Relaxed structures from a DFT study of the gas-phase abstraction PtF6 + CH3 → PtF5 + CH3F

They can include metastable forms and fragments. Learned potentials proposed many of the starting structures.

A free molecule (5 F and 1 Pt atoms, doublet), relaxed in ωB97X-D3(BJ):
6
pbc="F F F"
Pt -0.084 -0.116 0.217
F 0.369 1.352 1.262
F -0.581 -1.647 -0.71
F -1.8 0.565 0.006
F 1.586 -0.862 0.546
F 0.51 0.707 -1.322

The products' complex (1 C, 6 F, 3 H and 1 Pt atoms, doublet), relaxed in ωB97X-D3(BJ):
11
pbc="F F F"
Pt -1.026 -0.326 0.582
F -0.186 1.067 1.505
F -2.021 -0.791 2.078
F 0.371 -1.461 1.091
F -2.364 0.842 0.036
F -1.801 -1.713 -0.382
F 0.1 0.2 -1.119
C 1.514 0.499 -0.967
H 1.857 0.713 -1.985
H 1.578 1.366 -0.301
H 1.977 -0.396 -0.538
